Relaxed structures from a DFT study of Nb(OEt)5 adsorbed on hydroxylated α-Al2O3(0001), with 15.3 bridging OH per nm²

They can include metastable forms and reference structures, such as a clean host or a free molecule. Learned potentials proposed many of the starting structures, and made any amorphous part.

The free adsorbate (C10H25NbO5), relaxed in r2SCAN+rVV10:
41
C10H25NbO5
Nb 0.393 0.29 -0.312
C -3.29 -0.377 -0.424
C -2.213 -0.871 -1.367
O -0.977 -1.007 -0.692
H -4.248 -0.289 -0.943
H -3.412 -1.067 0.412
H -3.025 0.604 -0.023
H -2.478 -1.854 -1.769
H -2.096 -0.182 -2.212
C 1.605 -3.186 1.737
C 0.588 -2.062 1.79
O 1 -0.987 0.992
H 2.576 -2.842 2.097
H 1.722 -3.543 0.713
H 1.281 -4.022 2.36
H 0.46 -1.718 2.825
H -0.389 -2.409 1.427
C -0.92 1.13 3.168
C 0.377 1.514 2.485
O 0.197 1.6 1.086
H -1.7 1.861 2.947
H -1.259 0.152 2.816
H -0.788 1.08 4.251
H 1.162 0.784 2.714
H 0.717 2.495 2.837
C 2.759 -1.938 -2.132
C 3.092 -0.74 -1.27
O 2.029 0.197 -1.273
H 1.869 -2.443 -1.751
H 2.566 -1.63 -3.161
H 3.586 -2.651 -2.132
H 3.285 -1.053 -0.237
H 3.982 -0.225 -1.645
C -0.812 3.745 -2.375
C -1.346 2.661 -1.46
O -0.473 1.563 -1.439
H -1.494 4.598 -2.389
H 0.164 4.085 -2.028
H -0.705 3.369 -3.392
H -2.336 2.33 -1.8
H -1.45 3.038 -0.433

A slab (Al49C10H46NbO89), relaxed in r2SCAN+rVV10 with the first 35 atoms held:
195
Lattice="12.5758 0 0 -6.2879 10.891 0 0 0 31" pbc="T T F"
Al 0.001 0 5
Al 8.085 1.556 5
Al 3.594 3.112 5
Al -0.897 4.668 5
Al 7.187 6.224 5
Al 2.696 7.78 5
Al -1.796 9.335 5
O 11.002 0.59 5.137
O 1.299 1.069 5.137
O 3.871 1.453 5.137
O 6.511 2.146 5.137
O 9.383 2.625 5.137
O -0.621 3.009 5.137
O 2.019 3.702 5.137
O 4.892 4.181 5.137
O 7.464 4.565 5.137
O -2.472 5.258 5.137
O 0.401 5.737 5.137
O 2.972 6.121 5.137
O 5.612 6.814 5.137
O -4.091 7.293 5.137
O -1.519 7.677 5.137
O 1.121 8.369 5.137
O 3.994 8.848 5.137
O 6.565 9.233 5.137
O -3.37 9.925 5.137
O -0.498 10.404 5.137
O 2.074 10.789 5.137
Al 5.391 1.038 6.002
Al 0.899 2.594 6.002
Al 8.984 4.149 6.002
Al 4.492 5.705 6.002
Al 0.001 7.261 6.002
Al -4.49 8.817 6.002
Al 3.594 10.373 6.002
Al 2.697 0.519 6.28
Al 10.78 2.075 6.279
Al 6.288 3.632 6.279
Al 1.797 5.187 6.283
Al -2.693 6.743 6.28
Al 5.39 8.298 6.283
Al 0.899 9.853 6.281
O 4.277 0.064 7.28
O 6.789 0.558 7.276
O 9.601 0.933 7.283
O -0.215 1.619 7.278
O 2.296 2.112 7.28
O 5.105 2.487 7.279
O 7.863 3.179 7.273
O 10.381 3.671 7.275
O 0.613 4.043 7.28
O 3.378 4.733 7.279
O 5.89 5.227 7.277
O 8.697 5.602 7.277
O -1.113 6.288 7.279
O 1.4 6.781 7.281
O 4.208 7.157 7.279
O 6.97 7.847 7.28
O -3.092 8.337 7.276
O -0.281 8.71 7.278
O 2.481 9.401 7.282
O 4.992 9.901 7.287
O -4.772 10.271 7.283
Al 0.007 0.004 8.148
Al 8.079 1.556 8.143
Al 3.594 3.111 8.151
Al -0.899 4.667 8.154
Al 7.183 6.225 8.151
Al 2.698 7.778 8.157
Al -1.792 9.329 8.15
Al 5.384 1.034 8.612
Al 0.901 2.599 8.612
Al 8.975 4.163 8.6
Al 4.489 5.706 8.615
Al 0.003 7.254 8.616
Al -4.491 8.815 8.612
Al 3.595 10.372 8.617
O 9.169 2.523 9.434
O 8.364 0.12 9.465
O 11.199 0.508 9.492
O 1.099 0.976 9.489
O 3.867 1.672 9.465
O 6.689 2.028 9.468
O -0.629 3.203 9.459
O 2.214 3.59 9.46
O 4.71 4.072 9.464
O 7.463 4.788 9.463
O -2.285 5.143 9.458
O 0.215 5.619 9.468
O 2.973 6.343 9.47
O 5.799 6.7 9.467
O 8.303 7.186 9.465
O -1.515 7.895 9.464
O 1.308 8.254 9.47
O 3.809 8.74 9.466
O 6.555 9.455 9.456
O -3.179 9.808 9.46
O -0.679 10.296 9.465
Al 10.719 2.098 10.326
Al 2.706 0.507 10.391
Al 6.288 3.626 10.385
Al 1.802 5.184 10.407
Al -2.685 6.732 10.385
Al 5.392 8.29 10.408
Al 0.902 9.847 10.386
Al 8.059 1.568 10.719
Al 3.575 3.127 10.719
Al -0.902 4.675 10.734
Al 7.17 6.241 10.719
Al 2.68 7.796 10.733
Al -1.813 9.349 10.722
Al 6.286 10.874 10.716
O -2.031 3.526 11.53
O 0.639 4.233 11.533
O -4.739 10.41 11.528
O 6.947 0.441 11.619
H 4.827 0.603 11.649
O 9.622 1.132 11.562
O 2.43 2.002 11.597
O 5.114 2.648 11.565
O 7.668 3.098 11.621
H 8.412 3.725 11.62
O 3.184 4.649 11.627
O 6.042 5.108 11.609
H 3.939 5.262 11.646
O 8.707 5.76 11.578
O -1.325 6.196 11.629
O 1.545 6.678 11.604
O 4.224 7.318 11.572
O 6.77 7.757 11.624
O -2.931 8.212 11.615
H 7.503 8.396 11.646
O -0.271 8.881 11.572
O 2.284 9.332 11.623
O 5.127 9.787 11.559
H 3.035 9.951 11.613
O -2.21 10.875 11.622
H 0.49 2.065 11.684
H -0.557 6.792 11.664
O -0.283 1.479 11.864
H 7.357 0.147 12.437
H 6.436 4.823 12.437
H -2.515 7.921 12.431
H -4.636 10.697 12.443
H 9.736 1.491 12.454
H 2.726 1.741 12.474
H 5.281 2.882 12.478
H 10.651 3.272 12.459
H 0.81 3.996 12.452
H 8.842 6.083 12.469
H 1.852 6.354 12.453
H 4.449 7.527 12.479
H -0.11 9.145 12.477
H 5.179 9.727 12.521
H -5.166 9.083 13.807
O 10.511 2.357 13.935
H 3.362 3.665 13.866
H 3.193 8.519 13.902
H -2.783 9.878 13.908
O 0.749 3.033 14.042
H -2.152 5.019 13.977
H 9.165 0.052 14.101
Nb -0.337 1.414 14.092
O 1.186 0.21 14.179
O 4.906 10.63 14.226
H 8.684 3.195 14.285
C -4.818 9.771 14.587
H 1.376 4.85 14.738
C 9.673 3.146 14.758
C -3.33 9.608 14.815
C 3.613 10.448 14.752
C 2.985 3.413 14.859
C -2.326 4.538 14.944
C 3.277 8.977 14.889
H 3.117 2.343 15.04
C 1.516 3.782 14.955
H -3.099 8.572 15.077
H 2.315 8.851 15.394
H -1.374 4.486 15.475
H 9.562 5.156 15.526
H 4.044 8.461 15.471
H -5.391 9.547 15.493
H 3.563 3.965 15.604
H -2.99 10.251 15.63
H 9.842 0.059 15.73
H 9.567 2.645 15.728
O -0.443 1.634 15.996
H 1.129 3.59 15.965
H 5.672 10.683 16.886
H 0.926 0.622 17.132
C -0.16 0.775 17.074
H 10.812 1.505 18.312
C -0.682 1.366 18.366
H -0.222 2.337 18.555
H 12.117 0.706 19.207

A slab (Al49C10H46NbO89), relaxed in r2SCAN+rVV10 with the first 35 atoms held:
195
Lattice="12.5758 0 0 -6.2879 10.891 0 0 0 31" pbc="T T F"
Al 0.001 0 5
Al 8.085 1.556 5
Al 3.594 3.112 5
Al -0.897 4.668 5
Al 7.187 6.224 5
Al 2.696 7.78 5
Al -1.796 9.335 5
O 11.002 0.59 5.137
O 1.299 1.069 5.137
O 3.871 1.453 5.137
O 6.511 2.146 5.137
O 9.383 2.625 5.137
O -0.621 3.009 5.137
O 2.019 3.702 5.137
O 4.892 4.181 5.137
O 7.464 4.565 5.137
O -2.472 5.258 5.137
O 0.401 5.737 5.137
O 2.972 6.121 5.137
O 5.612 6.814 5.137
O -4.091 7.293 5.137
O -1.519 7.677 5.137
O 1.121 8.369 5.137
O 3.994 8.848 5.137
O 6.565 9.233 5.137
O -3.37 9.925 5.137
O -0.498 10.404 5.137
O 2.074 10.789 5.137
Al 5.391 1.038 6.002
Al 0.899 2.594 6.002
Al 8.984 4.149 6.002
Al 4.492 5.705 6.002
Al 0.001 7.261 6.002
Al -4.49 8.817 6.002
Al 3.594 10.373 6.002
Al 2.696 0.518 6.283
Al 10.78 2.073 6.281
Al 6.291 3.632 6.281
Al 1.799 5.187 6.279
Al -2.697 6.744 6.28
Al 5.392 8.298 6.283
Al 0.899 9.854 6.279
O 4.278 0.067 7.28
O 6.79 0.556 7.276
O 9.599 0.932 7.279
O -0.216 1.624 7.284
O 2.296 2.123 7.286
O 5.111 2.49 7.28
O 7.87 3.174 7.28
O 10.381 3.669 7.279
O 0.616 4.044 7.286
O 3.378 4.728 7.278
O 5.892 5.222 7.281
O 8.697 5.598 7.281
O -1.119 6.291 7.274
O 1.399 6.781 7.274
O 4.208 7.151 7.279
O 6.972 7.847 7.278
O -3.092 8.341 7.277
O -0.283 8.713 7.278
O 2.481 9.397 7.278
O 4.994 9.895 7.278
O -4.774 10.272 7.278
Al 8.087 1.551 8.147
Al 3.603 3.112 8.146
Al -0.907 4.671 8.142
Al 0.005 0 8.155
Al 7.188 6.227 8.162
Al 2.698 7.775 8.15
Al -1.799 9.336 8.155
Al 5.389 1.032 8.611
Al 0.898 2.597 8.617
Al 8.976 4.151 8.611
Al 4.502 5.706 8.613
Al -0.007 7.274 8.599
Al -4.492 8.819 8.617
Al 3.597 10.361 8.611
O 3.863 1.675 9.449
O 0.198 5.633 9.433
O 8.365 0.106 9.461
O 11.184 0.478 9.467
O 1.109 0.972 9.47
O 6.7 2.021 9.463
O 9.194 2.518 9.471
O -0.627 3.238 9.474
O 2.215 3.615 9.501
O 4.696 4.08 9.486
O 7.468 4.769 9.476
O -2.295 5.147 9.474
O 2.968 6.308 9.46
O 5.816 6.694 9.455
O 8.302 7.185 9.46
O -1.517 7.91 9.456
O 1.314 8.243 9.46
O 3.813 8.727 9.459
O 6.566 9.463 9.464
O -3.184 9.822 9.465
O -0.675 10.297 9.469
Al 1.744 5.202 10.338
Al 2.693 0.515 10.402
Al 10.771 2.073 10.372
Al 6.301 3.613 10.402
Al -2.693 6.773 10.393
Al 5.411 8.286 10.396
Al 0.91 9.825 10.385
Al 12.547 0.026 10.731
Al 8.051 1.531 10.715
Al 3.601 3.098 10.712
Al -0.909 4.703 10.709
Al 7.199 6.221 10.745
Al 2.701 7.777 10.726
Al -1.807 9.369 10.733
O 5.137 2.619 11.54
O 4.246 7.321 11.51
O 6.956 0.397 11.621
O 9.612 1.113 11.559
O -0.436 1.577 11.615
O 2.443 2.014 11.573
H 0.321 2.191 11.6
O 7.652 3.035 11.649
O -2.086 3.617 11.632
O 0.632 4.239 11.57
O 6.045 5.103 11.58
H 4.074 5.224 11.63
O 8.741 5.895 11.638
O -1.296 6.232 11.593
O 1.578 6.628 11.553
H -0.562 6.868 11.613
O 6.783 7.765 11.608
O -2.958 8.259 11.575
H 7.553 8.358 11.64
O -0.268 8.857 11.569
O 2.284 9.294 11.629
O 5.135 9.786 11.609
O -4.778 10.456 11.575
O -2.218 10.884 11.63
H 4.794 0.642 11.669
H 8.479 3.528 11.668
H 3.06 9.879 11.654
O 3.331 4.611 11.853
H 9.158 5.074 11.907
H 7.391 0.093 12.422
H -2.737 7.902 12.438
H 5.486 9.454 12.439
H 9.791 1.306 12.478
H 2.736 1.857 12.478
H 5.255 2.924 12.453
H -1.685 3.321 12.456
H 0.75 4.564 12.478
H 6.193 4.863 12.502
H 1.724 6.365 12.468
H 4.352 7.203 12.462
H -0.123 9.14 12.472
H -4.601 10.693 12.484
H 0.762 2.188 13.698
H 6.05 1.342 13.884
O 5.199 3.876 13.985
O 1.488 5.263 14.033
H -1.104 5.942 13.993
H 6.449 7.418 14.021
Nb 3.379 4.618 14.085
O 3.958 6.47 14.078
O 2.625 2.838 14.22
H 1.012 7.259 14.229
H 2.299 0.248 14.357
H 7.136 3.498 14.51
C 1.416 2.209 14.577
H 4.203 8.425 14.613
C 0.873 6.308 14.766
C 5.921 1.757 14.886
C 6.124 3.26 14.858
C -0.603 6.025 14.96
C 6.013 7.3 15.017
C 4.502 7.426 14.959
C 1.672 0.795 15.068
H 0.73 0.257 15.193
H 4.915 1.511 15.23
H 0.907 2.803 15.347
H 6.293 6.318 15.402
H -0.743 5.093 15.512
H -1.074 6.832 15.528
H 6.646 1.289 15.557
H 1.384 6.409 15.732
H 6.433 8.062 15.679
H 5.996 3.692 15.86
H 2.201 0.794 16.023
O 3.489 4.734 15.993
H 4.06 7.266 15.952
H 3.142 2.843 16.711
C 3.247 3.872 17.078
H 1.131 4.275 17.183
H 4.119 3.899 17.743
C 2.005 4.298 17.836
H 2.12 5.313 18.218
H 1.825 3.628 18.68

A slab (Al49C10H46NbO89), relaxed in r2SCAN+rVV10 with the first 35 atoms held:
195
Lattice="12.5758 0 0 -6.2879 10.891 0 0 0 31" pbc="T T F"
Al 0.001 0 5
Al 8.085 1.556 5
Al 3.594 3.112 5
Al -0.897 4.668 5
Al 7.187 6.224 5
Al 2.696 7.78 5
Al -1.796 9.335 5
O 11.002 0.59 5.137
O 1.299 1.069 5.137
O 3.871 1.453 5.137
O 6.511 2.146 5.137
O 9.383 2.625 5.137
O -0.621 3.009 5.137
O 2.019 3.702 5.137
O 4.892 4.181 5.137
O 7.464 4.565 5.137
O -2.472 5.258 5.137
O 0.401 5.737 5.137
O 2.972 6.121 5.137
O 5.612 6.814 5.137
O -4.091 7.293 5.137
O -1.519 7.677 5.137
O 1.121 8.369 5.137
O 3.994 8.848 5.137
O 6.565 9.233 5.137
O -3.37 9.925 5.137
O -0.498 10.404 5.137
O 2.074 10.789 5.137
Al 5.391 1.038 6.002
Al 0.899 2.594 6.002
Al 8.984 4.149 6.002
Al 4.492 5.705 6.002
Al 0.001 7.261 6.002
Al -4.49 8.817 6.002
Al 3.594 10.373 6.002
Al 2.696 0.52 6.28
Al 10.779 2.075 6.279
Al 6.289 3.632 6.283
Al 1.798 5.187 6.28
Al -2.695 6.741 6.282
Al 5.391 8.297 6.282
Al 0.9 9.854 6.28
O 4.277 0.063 7.279
O 6.787 0.555 7.28
O 9.596 0.931 7.279
O -0.22 1.622 7.275
O 2.297 2.115 7.277
O 5.103 2.485 7.282
O 7.87 3.177 7.278
O 10.382 3.671 7.277
O 0.613 4.045 7.278
O 3.377 4.732 7.279
O 5.892 5.225 7.279
O 8.701 5.601 7.278
O -1.113 6.29 7.279
O 1.4 6.781 7.276
O 4.21 7.155 7.277
O 6.972 7.846 7.281
O -3.092 8.346 7.286
O -0.28 8.715 7.282
O 2.48 9.399 7.28
O 4.992 9.893 7.277
O -4.771 10.269 7.284
Al 12.571 -0.001 8.145
Al 2.7 7.774 8.15
Al -1.789 9.338 8.146
Al 8.084 1.555 8.151
Al 3.591 3.112 8.156
Al -0.9 4.668 8.151
Al 7.19 6.223 8.155
Al 5.39 1.043 8.614
Al 0.892 2.605 8.602
Al 8.981 4.149 8.613
Al 4.495 5.699 8.614
Al 0.002 7.257 8.611
Al -4.488 8.816 8.618
Al 3.586 10.369 8.612
O 1.089 0.968 9.444
O -1.528 7.896 9.45
O 8.356 0.115 9.468
O 11.18 0.471 9.469
O 3.858 1.643 9.467
O 6.707 2.033 9.456
O 9.202 2.516 9.462
O -0.622 3.231 9.463
O 2.208 3.583 9.463
O 4.704 4.064 9.463
O 7.466 4.788 9.466
O -2.285 5.143 9.467
O 0.22 5.629 9.464
O 2.977 6.339 9.463
O 5.799 6.7 9.466
O 8.301 7.183 9.463
O 1.312 8.252 9.46
O 3.812 8.74 9.464
O 6.569 9.457 9.466
O -3.175 9.843 9.496
O -0.698 10.31 9.491
Al 2.637 0.538 10.341
Al 10.777 2.071 10.384
Al 6.298 3.632 10.401
Al 1.808 5.176 10.385
Al -2.693 6.729 10.406
Al 5.392 8.291 10.385
Al 0.907 9.84 10.393
Al 12.549 0.012 10.72
Al 8.064 1.572 10.719
Al 3.594 3.118 10.737
Al -0.912 4.687 10.72
Al 7.171 6.242 10.731
Al 2.677 7.794 10.721
Al -1.797 9.307 10.71
O 5.141 2.704 11.52
O -2.96 8.222 11.545
O -0.249 8.847 11.531
O 6.911 0.451 11.602
O 9.603 1.093 11.567
O -0.416 1.544 11.617
O 2.478 1.965 11.562
H 0.325 2.174 11.597
O 7.679 3.096 11.622
O -2.042 3.553 11.606
H 8.434 3.708 11.645
O 0.627 4.201 11.569
O 3.168 4.641 11.631
O 6.031 5.13 11.593
O 8.71 5.762 11.574
O -1.317 6.198 11.627
O 1.562 6.656 11.616
O 4.218 7.328 11.573
O 6.772 7.775 11.618
H 7.526 8.391 11.614
O 2.28 9.322 11.619
O 5.152 9.776 11.622
H 3.028 9.942 11.649
O -4.752 10.47 11.575
H 5.001 0.473 11.678
H 3.939 5.235 11.659
H -0.588 6.84 11.665
O -2.071 10.799 11.871
H 5.343 2.302 12.374
H -1.661 3.276 12.442
H 6.316 4.805 12.45
H 1.979 6.36 12.429
H -0.149 9.132 12.449
H 5.57 9.479 12.435
H 7.204 0.188 12.48
H 9.754 1.349 12.477
H 2.55 1.765 12.503
H 0.781 4.497 12.467
H 8.919 5.993 12.479
H 4.377 7.601 12.476
H -2.852 8.172 12.504
H -4.659 10.819 12.472
H 0.463 2.592 13.777
H 1.768 8.381 13.847
O 5.061 1.577 13.956
H 6.941 3.399 14.02
H 4.415 3.519 13.994
H 7.908 7.711 13.975
O 2.369 0.704 14.109
H -0.624 7.626 14.114
O -3.112 9.034 14.119
Nb -2.135 10.737 14.089
H -5.132 9.392 14.201
O -0.508 9.672 14.159
H 1.903 3.302 14.532
C -4.402 8.63 14.511
C 4.964 2.813 14.633
C 1.048 2.642 14.697
C -0.186 8.417 14.737
C 1.317 8.253 14.833
C 6.35 3.35 14.938
C 1.514 1.253 15.09
H 0.644 0.594 15.219
H 1.564 7.26 15.217
H 6.287 4.347 15.382
H 0.425 3.067 15.487
H 1.745 8.999 15.507
H 4.382 2.675 15.555
H 6.873 2.692 15.636
H -0.661 8.352 15.724
O 4.197 0.037 15.995
H 2.057 1.276 16.044
C -4.468 8.419 16.011
H -3.754 7.653 16.319
H 7.106 8.098 16.305
H -4.224 9.343 16.538
H -0.119 10.693 16.507
C 5.228 0.16 16.945
H 5.366 1.221 17.189
H -1.531 9.21 17.964
C -1.405 10.269 18.197
H -2.336 10.635 18.632
H -0.611 10.369 18.94

A slab (Al49C10H46NbO89), relaxed in r2SCAN+rVV10 with the first 35 atoms held:
195
Lattice="12.5758 0 0 -6.2879 10.891 0 0 0 31" pbc="T T F"
Al 0.001 0 5
Al 8.085 1.556 5
Al 3.594 3.112 5
Al -0.897 4.668 5
Al 7.187 6.224 5
Al 2.696 7.78 5
Al -1.796 9.335 5
O 11.002 0.59 5.137
O 1.299 1.069 5.137
O 3.871 1.453 5.137
O 6.511 2.146 5.137
O 9.383 2.625 5.137
O -0.621 3.009 5.137
O 2.019 3.702 5.137
O 4.892 4.181 5.137
O 7.464 4.565 5.137
O -2.472 5.258 5.137
O 0.401 5.737 5.137
O 2.972 6.121 5.137
O 5.612 6.814 5.137
O -4.091 7.293 5.137
O -1.519 7.677 5.137
O 1.121 8.369 5.137
O 3.994 8.848 5.137
O 6.565 9.233 5.137
O -3.37 9.925 5.137
O -0.498 10.404 5.137
O 2.074 10.789 5.137
Al 5.391 1.038 6.002
Al 0.899 2.594 6.002
Al 8.984 4.149 6.002
Al 4.492 5.705 6.002
Al 0.001 7.261 6.002
Al -4.49 8.817 6.002
Al 3.594 10.373 6.002
Al 2.695 0.52 6.279
Al 10.78 2.075 6.282
Al 6.29 3.631 6.28
Al 1.797 5.186 6.283
Al -2.694 6.741 6.282
Al 5.391 8.298 6.28
Al 0.899 9.854 6.28
O 4.271 0.067 7.275
O 6.787 0.558 7.276
O 9.595 0.931 7.279
O -0.215 1.622 7.277
O 2.297 2.116 7.276
O 5.105 2.489 7.277
O 7.869 3.176 7.28
O 10.382 3.67 7.28
O 0.615 4.046 7.279
O 3.378 4.734 7.28
O 5.891 5.226 7.278
O 8.701 5.599 7.278
O -1.113 6.289 7.282
O 1.398 6.789 7.288
O 4.211 7.159 7.282
O 6.971 7.843 7.28
O -3.093 8.337 7.277
O -0.281 8.711 7.285
O 2.479 9.396 7.28
O 4.989 9.89 7.279
O -4.777 10.267 7.277
Al -0.001 -0.001 8.147
Al -1.802 9.335 8.146
Al 8.083 1.554 8.154
Al 3.592 3.112 8.15
Al -0.897 4.666 8.156
Al 7.19 6.219 8.151
Al 2.703 7.78 8.151
Al 5.384 1.047 8.603
Al 0.895 2.594 8.612
Al 8.983 4.143 8.615
Al 4.493 5.702 8.612
Al 0 7.262 8.617
Al -4.5 8.815 8.611
Al 3.593 10.378 8.613
O -0.707 10.299 9.442
O 8.353 0.09 9.46
O 11.196 0.484 9.45
O 1.117 0.963 9.462
O 3.869 1.676 9.463
O 6.699 2.031 9.46
O 9.196 2.509 9.467
O -0.621 3.233 9.466
O 2.207 3.587 9.465
O 4.709 4.073 9.465
O 7.466 4.785 9.465
O -2.287 5.144 9.47
O 0.216 5.631 9.468
O 2.967 6.344 9.453
O 5.798 6.699 9.465
O 8.3 7.186 9.465
O -1.519 7.899 9.467
O 1.312 8.278 9.504
O 3.789 8.752 9.491
O 6.559 9.451 9.462
O -3.194 9.807 9.469
Al 0.847 9.87 10.347
Al 2.693 0.515 10.383
Al 10.785 2.075 10.402
Al 6.297 3.622 10.387
Al 1.802 5.177 10.392
Al -2.697 6.737 10.385
Al 5.39 8.288 10.398
Al 12.555 0.019 10.709
Al 8.079 1.564 10.732
Al 3.577 3.131 10.721
Al -0.914 4.687 10.732
Al 7.163 6.242 10.723
Al 2.688 7.77 10.725
Al -1.823 9.348 10.72
O 6.952 0.417 11.539
O 9.624 1.129 11.527
H 4.816 0.615 11.608
O -0.41 1.537 11.626
O 2.448 1.997 11.609
H 0.344 2.15 11.645
O 5.115 2.646 11.572
O 7.657 3.085 11.633
O -2.051 3.57 11.601
O 0.629 4.203 11.564
O 3.171 4.646 11.626
O 6.045 5.103 11.609
O 8.706 5.773 11.574
O -1.312 6.222 11.622
O 1.541 6.661 11.572
H -0.567 6.848 11.611
O 4.227 7.306 11.56
O 6.768 7.771 11.621
O -2.938 8.221 11.619
H 7.516 8.391 11.642
O -0.27 8.91 11.578
O 5.106 9.796 11.568
O -4.775 10.43 11.567
O -2.217 10.88 11.617
H 8.423 3.684 11.663
H 3.908 5.279 11.669
H 3.162 9.83 11.692
O 2.374 9.265 11.862
H 7.114 0.136 12.448
H 9.804 0.854 12.431
H 2.848 1.709 12.433
H 6.442 4.824 12.438
H -2.525 7.928 12.435
H 5.402 9.535 12.441
H 5.272 2.937 12.47
H -1.748 3.248 12.452
H 0.849 4.394 12.475
H 8.86 6.058 12.475
H 1.843 6.479 12.466
H 4.327 7.568 12.486
H -0.161 9.265 12.473
H -4.627 10.697 12.474
H 0.052 6.205 13.596
H 5.176 0.466 13.89
H 6.145 8.375 14.006
O 0.541 10.171 14.007
O 9.415 0.148 14.137
H 11.441 1.833 14.13
H 8.929 2.137 14.138
O 4.112 8.505 14.118
H 6.683 1.328 14.209
O 1.428 7.577 14.215
Nb 2.312 9.268 14.174
H 5.496 10.004 14.34
H -1.199 8.203 14.384
C 6.116 0.419 14.454
C 0.357 6.715 14.517
C 5.382 8.932 14.566
C 9.431 1.4 14.781
C 10.859 1.836 15.057
C -0.843 7.446 15.085
H 0.714 5.955 15.224
H -1.648 6.731 15.274
H 10.877 2.84 15.488
H 8.864 1.327 15.719
H 11.338 1.151 15.76
C 5.835 0.367 15.941
H -0.594 7.949 16.021
C 5.563 8.721 16.057
O 2.304 9.367 16.09
H 5.282 1.259 16.244
H -1.055 10.381 16.188
H 5.411 7.672 16.315
H 6.575 9.007 16.351
H 6.761 0.317 16.512
H 4.852 9.329 16.617
H 1.659 7.526 16.738
C 2.171 8.417 17.119
H 3.173 8.099 17.434
H 0.401 9.265 18.024
C 1.421 8.998 18.301
H 1.922 9.896 18.666
H 1.379 8.27 19.114

The free adsorbate (C10H25NbO5), relaxed in r2SCAN+rVV10:
41
C10H25NbO5
Nb -0.144 -0.211 -0.377
C -1.682 2.857 -2.31
C -2.312 1.534 -1.917
O -1.319 0.578 -1.653
H -1.077 2.736 -3.209
H -2.456 3.601 -2.507
H -1.038 3.22 -1.509
H -2.942 1.662 -1.027
H -2.954 1.158 -2.722
C -3.392 -2.566 0.389
C -3.039 -1.104 0.2
O -1.697 -0.876 0.569
H -3.239 -2.865 1.427
H -2.766 -3.193 -0.247
H -4.438 -2.744 0.128
H -3.683 -0.475 0.828
H -3.201 -0.809 -0.844
C 0.49 -0.364 3.479
C 0.533 -1.449 2.42
O 0.798 -0.918 1.148
H 1.448 0.152 3.551
H -0.282 0.368 3.234
H 0.257 -0.795 4.455
H -0.431 -1.971 2.381
H 1.311 -2.184 2.658
C 3.156 -1.365 -1.456
C 1.888 -2.192 -1.468
O 0.742 -1.366 -1.593
H 3.225 -0.757 -2.359
H 3.167 -0.705 -0.587
H 4.034 -2.013 -1.405
H 1.882 -2.885 -2.315
H 1.805 -2.776 -0.545
C 2.732 2.714 0.025
C 1.663 1.99 0.817
O 0.668 1.493 -0.052
H 3.495 3.116 0.695
H 3.214 2.032 -0.678
H 2.299 3.539 -0.542
H 1.189 2.674 1.531
H 2.096 1.159 1.387
